Relaxed structures: R-3c InBO3(10-11) on P4/ncc Sr3SiO5(110)

4 cells of InBO3(10-11) on 1 of Sr3SiO5(110), with [1-210] along [1-10]; the film is strained by +1.1% and +0.9% in the plane and −0.5% along its normal. The learned potential PET-MAD placed the film on the substrate, for up to three pairs of terminations. DFT then relaxed up to 6 Å on each side of the interface, with the rest of the substrate held and the rest of the film rigid, and the same atoms of each slab alone.

The interface (36 B, 36 In, 188 O, 16 Si and 48 Sr atoms), relaxed in r2SCAN+rVV10:
324
Lattice="9.7616 0 0 0 10.7872 0 0 0 53.76" pbc="T T F"
Sr 5.077 8.151 7.12
O 7.12 8.698 7.511
O 7.098 2.834 7.652
Sr 7.771 0.193 7.801
Sr 7.636 5.139 7.957
Sr 4.956 2.614 8.291
O 5.276 6.203 8.526
O 4.321 9.67 8.72
O 0.051 0.911 8.826
O 0.006 4.439 8.86
O 6.069 0.807 9.501
O 3.73 4.256 9.696
Si 4.945 5.325 9.89
Si 4.733 10.724 9.909
Sr 1.747 2.79 10.048
Sr 6.831 8.172 10.037
Sr 8.052 2.581 10.096
O 8.455 6.396 10.097
Si 0.106 0.001 10.172
O 3.62 1.11 10.188
O 6.244 4.34 10.173
Si 9.751 5.402 10.167
Sr 2.94 8.051 10.191
O 1.29 9.719 10.355
O 8.436 10.006 10.362
O 1.313 6.277 10.481
O 4.702 6.388 11.106
O 5.005 9.794 11.231
O 0.271 1.13 11.359
O 9.517 4.33 11.396
Sr 4.853 2.706 11.848
Sr 9.745 8.091 11.827
Sr 2.423 0.048 12.448
Sr 7.34 5.355 12.424
O 7.274 2.366 12.451
O 2.456 3 12.47
O 7.282 7.873 12.503
Sr 7.285 10.704 12.538
Sr 2.447 5.46 12.555
O 2.506 8.277 12.556
Sr 0 2.697 13.121
Sr 4.881 8.09 13.121
O 4.632 0.995 13.657
O 5.129 4.399 13.657
O 0.248 6.388 13.657
O 9.513 9.792 13.657
O 1.274 0.995 14.682
O 8.488 4.399 14.682
O 3.607 6.388 14.682
O 6.154 9.792 14.682
Si 0 0 14.93
Si 4.881 0 14.93
Sr 3.071 2.697 14.93
Sr 6.69 2.697 14.93
Si 0 5.394 14.93
Si 4.881 5.394 14.93
Sr 1.81 8.09 14.93
Sr 7.952 8.09 14.93
O 8.488 0.995 15.179
O 1.274 4.399 15.179
O 6.154 6.388 15.179
O 3.607 9.792 15.179
O 5.129 0.995 16.204
O 4.632 4.399 16.204
O 9.513 6.388 16.204
O 0.248 9.792 16.204
Sr 0 2.697 16.74
Sr 4.881 8.09 16.74
Sr 7.321 0.075 17.371
O 2.44 2.415 17.371
O 7.321 2.979 17.371
Sr 2.44 5.318 17.371
Sr 7.321 5.469 17.371
O 2.44 7.809 17.371
O 7.321 8.372 17.371
Sr 2.44 10.712 17.371
Sr 4.881 2.697 18.002
Sr 0 8.09 18.002
O 9.513 0.995 18.538
O 0.248 4.399 18.538
O 5.129 6.388 18.538
O 4.632 9.792 18.538
O 6.154 0.995 19.563
O 3.607 4.399 19.563
O 8.488 6.388 19.563
O 1.274 9.792 19.563
Si 0 0 19.811
Si 4.881 0 19.811
Sr 1.81 2.697 19.811
Sr 7.952 2.697 19.811
Si 0 5.394 19.811
Si 4.881 5.394 19.811
Sr 3.071 8.09 19.811
Sr 6.69 8.09 19.811
O 3.607 0.995 20.06
O 6.154 4.399 20.06
O 1.274 6.388 20.06
O 8.488 9.792 20.06
O 0.248 0.995 21.085
O 9.513 4.399 21.085
O 4.632 6.388 21.085
O 5.129 9.792 21.085
Sr 4.944 2.648 21.62
Sr 0.022 8.108 21.62
Sr 2.463 5.405 22.079
O 2.388 8.406 22.173
Sr 7.41 10.678 22.22
O 7.342 2.36 22.281
O 2.456 2.936 22.281
Sr 7.31 5.406 22.285
O 7.414 7.944 22.254
Sr 2.502 0.08 22.357
Sr 9.739 2.705 22.922
Sr 4.887 8.1 22.917
O 5.195 4.304 23.318
O 0.332 6.239 23.267
O 4.741 1.274 23.767
O 9.484 9.909 23.802
O 3.537 6.191 24.164
O 8.473 4.408 24.423
O 6.344 10.032 24.372
Si 4.925 5.409 24.51
O 6.12 6.489 24.473
Sr 1.86 7.848 24.505
O 3.736 9.736 24.466
O 1.457 0.983 24.608
Sr 3.069 2.911 24.618
Si 9.727 5.427 24.636
Sr 6.657 2.727 24.659
Sr 7.794 8.167 24.727
Si 4.973 10.767 24.741
Si 0.02 0.253 24.954
O 8.71 1.464 25.118
O 1.2 4.444 25.12
O 9.426 6.601 25.722
O 4.744 4.474 25.837
O 4.897 0.564 26.315
O 0.183 10.239 26.394
Sr 2.587 10.181 26.486
Sr 9.629 3.224 26.745
O 2.355 7.758 26.852
Sr 3.176 5.553 27.354
Sr 0.328 7.367 27.8
O 1.415 1.783 28.197
O 0.907 4.936 28.243
O 8.342 9.499 28.343
In 0.095 0.206 28.42
In 5.166 0.572 28.426
O 3.482 10.127 28.581
O 6.051 2.478 28.67
O 3.885 3.64 28.922
O 8.708 3.906 29.024
B 5.16 3.384 29.332
B 0.232 4.345 29.265
O 1.295 9.495 29.348
O 6.167 9.694 29.349
B 7.541 9.493 29.431
B 2.679 9.629 29.53
In 2.4 2.577 30.008
O 9.071 1.216 30.198
O 1.746 6.932 30.17
O 6.727 6.986 30.181
O 4.215 1.298 30.282
In 7.551 2.795 30.355
O 5.744 3.978 30.44
O 0.865 4.026 30.481
In 5.079 8.171 30.554
O 3.24 9.239 30.726
O 8.149 9.341 30.673
In 0.173 8.173 30.778
O 3.888 6.458 31.161
B 2.498 6.565 31.245
B 0.09 1.067 31.335
O 1.467 1.058 31.263
O 6.382 1.153 31.319
O 8.788 6.453 31.271
B 7.382 6.557 31.288
B 5.001 1.133 31.387
O 3.276 3.58 32.182
O 8.191 3.634 32.237
In 4.981 4.887 32.282
O 5.716 9.117 32.304
In 0.194 4.897 32.355
O 0.833 9.245 32.371
In 2.648 10.397 32.431
In 7.457 10.393 32.4
O 9.197 0.892 32.533
O 1.863 6.318 32.471
O 6.716 6.25 32.474
O 4.37 0.845 32.581
O 1.228 3.296 33.383
B 2.618 3.302 33.351
O 6.104 3.319 33.37
B 7.481 3.329 33.385
O 3.651 8.712 33.422
B 5.023 8.746 33.432
O 8.529 8.72 33.404
B 0.134 8.804 33.47
O 1.904 0.387 34.254
O 6.784 0.387 34.254
O 4.344 5.781 34.254
O 9.225 5.781 34.254
In 0.161 1.702 34.398
In 5.042 1.702 34.398
In 2.601 7.096 34.398
In 7.482 7.096 34.398
O 3.296 3.016 34.541
O 8.176 3.016 34.541
O 0.855 8.409 34.541
O 5.736 8.409 34.541
B 2.602 0.077 35.403
O 3.983 0.077 35.404
B 7.483 0.077 35.403
O 8.863 0.077 35.404
B 0.161 5.471 35.403
O 1.542 5.471 35.404
B 5.042 5.471 35.403
O 6.423 5.471 35.404
O 0.856 2.528 36.268
O 5.737 2.528 36.268
O 3.296 7.921 36.268
O 8.177 7.921 36.268
In 2.599 3.844 36.411
In 7.48 3.844 36.411
In 0.159 9.238 36.411
In 5.04 9.238 36.411
O 4.345 5.159 36.553
O 9.226 5.159 36.553
O 1.904 10.552 36.553
O 6.785 10.552 36.553
B 0.158 2.218 37.417
O 3.658 2.219 37.417
B 5.038 2.218 37.417
O 8.539 2.219 37.417
O 1.217 7.612 37.417
B 2.598 7.611 37.417
O 6.098 7.612 37.417
B 7.479 7.611 37.417
O 1.904 4.67 38.279
O 6.784 4.67 38.279
O 4.344 10.064 38.279
O 9.225 10.064 38.279
In 2.601 0.592 38.424
In 7.482 0.592 38.424
In 0.161 5.986 38.424
In 5.042 5.986 38.424
O 0.855 1.906 38.566
O 5.736 1.906 38.566
O 3.296 7.299 38.566
O 8.176 7.299 38.566
B 2.602 4.361 39.428
O 3.983 4.36 39.43
B 7.483 4.361 39.428
O 8.863 4.36 39.43
B 0.161 9.754 39.428
O 1.542 9.754 39.43
B 5.042 9.754 39.428
O 6.423 9.754 39.43
O 3.296 1.418 40.294
O 8.177 1.418 40.294
O 0.856 6.811 40.294
O 5.737 6.811 40.294
In 0.159 2.734 40.436
In 5.04 2.734 40.436
In 2.599 8.127 40.436
In 7.48 8.127 40.436
O 1.904 4.048 40.578
O 6.785 4.048 40.578
O 4.345 9.442 40.578
O 9.226 9.442 40.578
B 2.601 1.102 41.43
B 7.481 1.102 41.43
B 0.161 6.5 41.444
B 5.042 6.5 41.444
O 1.224 1.146 41.48
O 6.105 1.146 41.48
O 3.663 6.513 41.478
O 8.544 6.513 41.478
O 1.931 9.111 42.149
O 6.811 9.111 42.149
O 4.328 3.583 42.349
O 9.209 3.583 42.349
In 2.591 4.863 42.526
In 7.471 4.863 42.526
In 0.165 10.299 42.45
In 5.045 10.299 42.45
O 3.299 0.761 42.57
O 8.18 0.761 42.57
O 0.873 6.208 42.594
O 5.754 6.208 42.594
B 2.543 8.763 43.315
B 7.424 8.763 43.315
B 0.082 3.226 43.548
B 4.963 3.226 43.548
O 3.91 8.755 43.482
O 8.791 8.755 43.482
O 1.481 3.289 43.573
O 6.362 3.289 43.573
In 2.618 1.657 44.371
In 7.499 1.657 44.371
O 3.262 5.807 44.39
O 8.143 5.807 44.39
In 0.112 7.021 44.445
In 4.993 7.021 44.445
O 1.702 8.509 44.355
O 6.583 8.509 44.355
O 0.883 0.384 44.453
O 5.764 0.384 44.453
O 4.281 2.819 44.634
O 9.162 2.819 44.634
B 2.65 6.411 45.488
B 7.531 6.411 45.488
O 3.672 0.097 45.61
O 8.553 0.097 45.61
B 0.189 10.73 45.579
B 5.069 10.73 45.579
O 1.385 6.243 45.859
O 6.266 6.243 45.859
O 3.509 7.366 46.13
O 8.39 7.366 46.13
In 2.554 9.185 46.143
In 7.435 9.185 46.143
O 0.779 10.081 46.62
O 5.66 10.081 46.62

The strained slab of R-3c InBO3(10-11) alone (36 B, 36 In and 108 O atoms), relaxed in r2SCAN+rVV10:
180
Lattice="9.7616 0 0 0 10.7872 0 0 0 32" pbc="T T F"
O 3.357 10.602 6.819
O 8.238 10.602 6.819
In 0.27 0.696 7.261
In 5.15 0.695 7.261
O 1.22 2.514 7.307
O 6.101 2.514 7.306
O 3.972 3.657 7.571
O 8.853 3.657 7.571
O 1.376 9.792 7.833
O 6.256 9.792 7.833
B 0.357 3.48 7.937
B 5.238 3.48 7.937
B 2.774 9.943 7.857
B 7.655 9.943 7.857
O 1.991 7.068 8.788
O 6.872 7.068 8.788
In 2.705 2.852 8.971
In 7.586 2.852 8.971
O 0.977 4.075 9.04
O 5.857 4.075 9.039
O 3.473 9.501 8.982
O 8.354 9.501 8.982
O 4.301 1.371 9.051
O 9.181 1.371 9.051
In 0.328 8.224 9.051
In 5.208 8.224 9.051
O 1.623 1.134 9.941
O 6.504 1.134 9.941
O 4.072 6.592 9.85
O 8.953 6.592 9.851
B 2.673 6.66 9.874
B 7.553 6.661 9.874
B 0.254 1.123 10.097
B 5.135 1.123 10.097
O 3.463 3.673 10.822
O 8.343 3.673 10.822
O 1.004 9.127 10.848
O 5.885 9.127 10.848
In 0.3 5.017 10.888
In 5.181 5.017 10.888
In 2.755 10.368 10.964
In 7.636 10.368 10.964
O 2.038 6.303 11.075
O 6.919 6.304 11.075
O 4.515 0.783 11.263
O 9.395 0.783 11.263
O 1.371 3.372 11.943
O 6.252 3.372 11.943
O 3.812 8.743 11.947
O 8.693 8.743 11.947
B 2.752 3.381 11.971
B 7.632 3.381 11.972
B 0.309 8.782 11.989
B 5.19 8.782 11.989
O 2.054 0.44 12.837
O 6.935 0.44 12.837
O 4.495 5.834 12.837
O 9.376 5.834 12.837
In 0.311 1.756 12.981
In 5.192 1.756 12.981
In 2.752 7.149 12.981
In 7.633 7.149 12.981
O 3.446 3.069 13.124
O 8.327 3.069 13.124
O 1.006 8.463 13.124
O 5.887 8.463 13.124
B 2.752 0.131 13.986
O 4.133 0.13 13.987
B 7.633 0.131 13.986
O 9.014 0.13 13.987
B 0.312 5.524 13.986
O 1.693 5.524 13.987
B 5.193 5.524 13.986
O 6.574 5.524 13.987
O 1.007 2.581 14.851
O 5.888 2.581 14.851
O 3.447 7.975 14.851
O 8.328 7.975 14.851
In 2.75 3.897 14.994
In 7.63 3.897 14.994
In 0.309 9.291 14.994
In 5.19 9.291 14.994
O 4.495 5.212 15.136
O 9.376 5.212 15.136
O 2.055 10.605 15.136
O 6.936 10.605 15.136
B 0.308 2.271 16
O 3.809 2.272 16
B 5.189 2.271 16
O 8.689 2.272 16
O 1.368 7.666 16
B 2.749 7.665 16
O 6.249 7.666 16
B 7.63 7.665 16
O 2.054 4.724 16.863
O 6.935 4.724 16.863
O 4.495 10.117 16.863
O 9.376 10.117 16.863
In 2.752 0.645 17.007
In 7.633 0.645 17.007
In 0.311 6.039 17.007
In 5.192 6.039 17.007
O 1.006 1.959 17.149
O 5.887 1.959 17.149
O 3.446 7.353 17.149
O 8.327 7.353 17.149
B 2.752 4.414 18.012
O 4.133 4.414 18.013
B 7.633 4.414 18.012
O 9.014 4.414 18.013
B 0.312 9.807 18.012
O 1.693 9.807 18.013
B 5.193 9.807 18.012
O 6.574 9.807 18.013
O 3.447 1.471 18.877
O 8.328 1.471 18.877
O 1.007 6.864 18.877
O 5.888 6.864 18.877
In 0.309 2.787 19.02
In 5.19 2.787 19.02
In 2.75 8.181 19.02
In 7.63 8.181 19.02
O 2.055 4.102 19.161
O 6.936 4.102 19.161
O 4.495 9.495 19.161
O 9.376 9.495 19.161
B 2.751 1.155 20.013
B 7.632 1.155 20.013
B 0.312 6.553 20.027
B 5.193 6.553 20.027
O 1.375 1.199 20.063
O 6.255 1.199 20.063
O 3.814 6.566 20.061
O 8.695 6.566 20.061
O 2.081 9.164 20.732
O 6.962 9.164 20.732
O 4.479 3.637 20.932
O 9.36 3.637 20.932
In 0.315 10.352 21.033
In 5.196 10.352 21.033
In 2.741 4.917 21.11
In 7.622 4.917 21.11
O 3.45 0.814 21.153
O 8.33 0.814 21.153
O 1.024 6.261 21.177
O 5.905 6.261 21.177
B 2.694 8.817 21.898
B 7.575 8.817 21.898
B 0.233 3.28 22.131
B 5.114 3.28 22.131
O 4.061 8.808 22.065
O 8.941 8.808 22.065
O 1.632 3.342 22.156
O 6.512 3.342 22.156
O 1.853 8.563 22.938
O 6.734 8.563 22.938
O 1.034 0.437 23.037
O 5.914 0.437 23.037
In 2.769 1.711 22.954
In 7.65 1.711 22.954
O 3.413 5.86 22.973
O 8.294 5.86 22.973
In 0.263 7.074 23.028
In 5.144 7.074 23.028
O 4.432 2.872 23.217
O 9.313 2.872 23.217
B 2.801 6.464 24.071
B 7.681 6.464 24.071
O 3.823 0.15 24.193
O 8.704 0.15 24.193
B 0.339 10.784 24.162
B 5.22 10.784 24.162
O 1.536 6.296 24.442
O 6.416 6.296 24.442
O 3.66 7.42 24.713
O 8.541 7.42 24.713
In 2.705 9.238 24.726
In 7.586 9.238 24.726
O 0.93 10.134 25.203
O 5.811 10.134 25.203

The interface (36 B, 36 In, 188 O, 16 Si and 48 Sr atoms), relaxed in r2SCAN+rVV10:
324
Lattice="9.7616 0 0 0 10.7872 0 0 0 53.76" pbc="T T F"
O 6.823 2.917 7.307
O 7.824 8.396 7.297
Sr 7.28 5.255 7.483
Sr 7.367 10.729 7.476
Sr 4.749 2.405 7.807
Sr 0.114 7.836 7.806
O 9.662 4.803 8.129
O 4.971 10.264 8.109
O 9.488 0.909 8.325
O 5.175 6.287 8.31
O 3.806 4.108 9.339
O 1.08 9.508 9.352
Sr 7.974 2.668 9.548
Sr 6.672 8.075 9.511
Si 4.853 0.073 9.606
Si 4.896 5.316 9.576
Si 0.02 5.46 9.599
Si 9.753 10.717 9.588
O 6.092 1.139 9.741
Sr 1.767 2.731 9.685
O 8.55 6.54 9.693
Sr 3.108 8.113 9.686
O 3.524 0.998 9.845
O 1.353 6.383 9.826
O 6.298 4.517 9.927
O 8.35 9.922 9.937
O 9.683 4.288 10.732
O 4.945 9.66 10.709
O 0.391 0.925 10.836
O 4.489 6.309 10.823
Sr 4.915 2.737 11.399
Sr 9.722 8.127 11.398
O 2.43 2.983 12.025
Sr 7.368 5.364 12.027
O 2.448 8.368 12.024
Sr 7.269 10.756 12.027
Sr 2.449 0.073 12.052
O 7.398 2.451 12.07
Sr 2.429 5.469 12.05
O 7.244 7.842 12.062
Sr 0 2.697 12.662
Sr 4.881 8.09 12.662
O 4.632 0.995 13.198
O 5.129 4.399 13.198
O 0.248 6.388 13.198
O 9.513 9.792 13.198
O 1.274 0.995 14.223
O 8.488 4.399 14.223
O 3.607 6.388 14.223
O 6.154 9.792 14.223
Si 0 0 14.472
Si 4.881 0 14.472
Sr 3.071 2.697 14.472
Sr 6.69 2.697 14.472
Si 0 5.394 14.472
Si 4.881 5.394 14.472
Sr 1.81 8.09 14.472
Sr 7.952 8.09 14.472
O 8.488 0.995 14.72
O 1.274 4.399 14.72
O 6.154 6.388 14.72
O 3.607 9.792 14.72
O 5.129 0.995 15.745
O 4.632 4.399 15.745
O 9.513 6.388 15.745
O 0.248 9.792 15.745
Sr 0 2.697 16.281
Sr 4.881 8.09 16.281
Sr 7.321 0.075 16.912
O 2.44 2.415 16.912
O 7.321 2.979 16.912
Sr 2.44 5.318 16.912
Sr 7.321 5.469 16.912
O 2.44 7.809 16.912
O 7.321 8.372 16.912
Sr 2.44 10.712 16.912
Sr 4.881 2.697 17.543
Sr 0 8.09 17.543
O 9.513 0.995 18.079
O 0.248 4.399 18.079
O 5.129 6.388 18.079
O 4.632 9.792 18.079
O 6.154 0.995 19.104
O 3.607 4.399 19.104
O 8.488 6.388 19.104
O 1.274 9.792 19.104
Si 0 0 19.352
Si 4.881 0 19.352
Sr 1.81 2.697 19.352
Sr 7.952 2.697 19.352
Si 0 5.394 19.352
Si 4.881 5.394 19.352
Sr 3.071 8.09 19.352
Sr 6.69 8.09 19.352
O 3.607 0.995 19.601
O 6.154 4.399 19.601
O 1.274 6.388 19.601
O 8.488 9.792 19.601
O 0.248 0.995 20.626
O 9.513 4.399 20.626
O 4.632 6.388 20.626
O 5.129 9.792 20.626
Sr 9.741 8.098 21.131
Sr 4.872 2.754 21.163
Sr 2.504 0.083 21.793
O 7.305 2.499 21.796
O 2.499 2.962 21.811
Sr 7.35 5.296 21.798
Sr 2.407 5.449 21.756
O 7.324 7.769 21.833
O 2.386 8.392 21.767
Sr 7.277 10.743 21.787
Sr 0.042 2.686 22.409
Sr 4.871 8.075 22.478
O 4.806 1.013 22.914
O 0.15 6.289 22.887
O 9.389 9.821 22.884
O 5.251 4.498 23.14
O 3.435 6.339 23.841
O 1.306 0.906 23.927
O 6.237 9.776 24.024
Sr 6.627 2.666 24.145
Sr 1.786 8.108 24.136
Si 4.968 0.013 24.214
Si 9.692 0.023 24.155
O 8.454 4.39 24.15
Si 0.014 5.362 24.233
Sr 8.022 8.029 24.191
O 8.56 1.198 24.333
Sr 3.189 2.679 24.317
Si 4.78 5.531 24.35
O 3.691 9.769 24.331
O 1.233 4.258 24.412
O 5.885 6.722 24.645
O 0.105 9.79 25.4
O 5.061 1.002 25.485
O 0.098 6.421 25.451
O 4.357 4.608 25.616
Sr 9.757 2.727 25.853
Sr 5.103 8.492 26.214
Sr 2.314 5.732 26.415
Sr 2.214 10.358 26.398
O 2.121 2.035 26.465
O 2.938 7.992 26.54
O 0.736 3.903 28.041
O 5.322 3.207 28.207
In 2.603 2.512 28.299
O 8.273 0.701 28.537
O 3.442 0.453 28.634
In 7.172 2.462 28.56
O 6.196 10.193 28.774
O 1.29 10.21 28.908
O 8.354 4.138 29.116
B 0.02 4.199 29.134
O 3.472 4.292 29.106
B 4.844 4.032 29.181
B 7.45 10.465 29.162
B 2.559 10.385 29.319
O 8.981 6.926 30.049
O 1.626 1.904 30.135
O 4.127 6.904 30.065
In 4.894 0.251 30.214
In 0.024 0.391 30.227
O 6.473 1.693 30.346
O 0.637 4.541 30.342
O 5.607 4.457 30.265
In 7.344 5.733 30.338
O 8.062 9.923 30.286
In 2.437 5.758 30.355
O 3.143 9.828 30.442
O 3.795 2.051 31.143
B 9.675 7.316 31.135
O 1.309 7.383 31.127
O 6.212 7.388 31.113
O 8.665 2.022 31.229
B 2.419 2.077 31.244
B 4.81 7.306 31.15
B 7.299 2.009 31.382
O 3.133 4.816 32.121
O 8.018 4.83 32.121
In 7.337 8.956 32.147
O 0.719 10.309 32.082
O 5.611 10.274 32.092
In 0.026 3.593 32.23
In 4.891 3.579 32.229
In 2.425 8.934 32.206
O 9.047 7.66 32.344
O 1.766 2.317 32.431
O 4.174 7.636 32.356
O 6.666 2.394 32.526
O 1.07 5.216 33.23
O 5.947 5.211 33.218
B 0.01 10.597 33.23
O 3.517 10.592 33.224
B 4.893 10.578 33.239
O 8.391 10.597 33.21
B 2.447 5.174 33.261
B 7.325 5.176 33.258
O 4.195 2.738 34.1
O 9.076 2.738 34.1
O 1.755 8.132 34.1
O 6.636 8.132 34.1
In 2.452 1.423 34.245
In 7.333 1.423 34.245
In 0.012 6.816 34.245
In 4.893 6.816 34.245
O 0.706 0.109 34.387
O 5.587 0.109 34.387
O 3.147 5.503 34.387
O 8.027 5.503 34.387
B 0.012 3.048 35.249
B 4.893 3.048 35.249
B 2.453 8.441 35.249
B 7.334 8.441 35.249
O 1.393 3.048 35.251
O 6.274 3.048 35.251
O 3.834 8.442 35.251
O 8.715 8.442 35.251
O 3.148 0.597 36.115
O 8.028 0.597 36.115
O 0.707 5.991 36.115
O 5.588 5.991 36.115
In 2.45 4.675 36.258
In 7.331 4.675 36.258
In 0.01 10.068 36.258
In 4.891 10.068 36.258
O 4.196 3.36 36.399
O 9.077 3.36 36.399
O 1.756 8.754 36.399
O 6.636 8.754 36.399
O 1.069 0.906 37.264
B 2.449 0.907 37.264
O 5.949 0.906 37.264
B 7.33 0.907 37.264
B 0.009 6.301 37.264
O 3.509 6.3 37.264
B 4.889 6.301 37.264
O 8.39 6.3 37.264
O 1.755 3.848 38.126
O 6.636 3.848 38.126
O 4.195 9.242 38.126
O 9.076 9.242 38.126
In 0.012 2.533 38.27
In 4.893 2.533 38.27
In 2.452 7.926 38.27
In 7.333 7.926 38.27
O 3.147 1.219 38.413
O 8.027 1.219 38.413
O 0.706 6.613 38.413
O 5.587 6.613 38.413
B 2.453 4.158 39.275
O 3.834 4.158 39.276
B 7.334 4.158 39.275
O 8.715 4.158 39.276
B 0.012 9.552 39.275
O 1.393 9.552 39.276
B 4.893 9.552 39.275
O 6.274 9.552 39.276
O 0.707 1.708 40.141
O 5.588 1.708 40.141
O 3.148 7.101 40.141
O 8.028 7.101 40.141
In 2.45 0.391 40.283
In 7.331 0.391 40.283
In 0.01 5.785 40.283
In 4.891 5.785 40.283
O 1.756 4.47 40.425
O 6.636 4.47 40.425
O 4.196 9.864 40.425
O 9.077 9.864 40.425
B 0.011 2.023 41.277
O 3.516 1.979 41.326
B 4.892 2.023 41.277
O 8.396 1.979 41.326
O 1.074 7.399 41.325
B 2.453 7.412 41.291
O 5.955 7.399 41.325
B 7.334 7.412 41.291
O 4.222 4.801 41.996
O 9.103 4.801 41.996
O 1.739 10.329 42.196
O 6.62 10.329 42.196
In 2.456 3.613 42.297
In 7.337 3.613 42.297
O 0.71 2.364 42.417
O 5.591 2.364 42.417
O 3.165 7.704 42.441
O 8.046 7.704 42.441
In 0.001 9.049 42.373
In 4.882 9.049 42.373
B 4.835 5.149 43.162
B 9.715 5.149 43.162
O 1.321 5.157 43.329
O 6.202 5.157 43.329
O 3.773 10.624 43.42
O 8.653 10.624 43.42
B 2.373 10.686 43.395
B 7.254 10.686 43.395
In 0.029 1.468 44.218
In 4.91 1.468 44.218
O 3.994 5.403 44.202
O 8.874 5.403 44.202
O 0.673 8.105 44.237
O 5.554 8.105 44.237
O 3.174 2.741 44.3
O 8.055 2.741 44.3
In 2.404 6.891 44.292
In 7.284 6.891 44.292
O 1.692 0.306 44.48
O 6.573 0.306 44.48
B 0.061 7.502 45.335
B 4.941 7.502 45.335
B 2.48 3.182 45.426
B 7.361 3.182 45.426
O 1.083 3.028 45.457
O 5.964 3.028 45.457
O 3.676 7.669 45.706
O 8.557 7.669 45.706
In 4.846 4.728 45.99
In 9.727 4.728 45.99
O 0.92 6.546 45.977
O 5.801 6.546 45.977
O 3.071 3.831 46.467
O 7.951 3.831 46.467
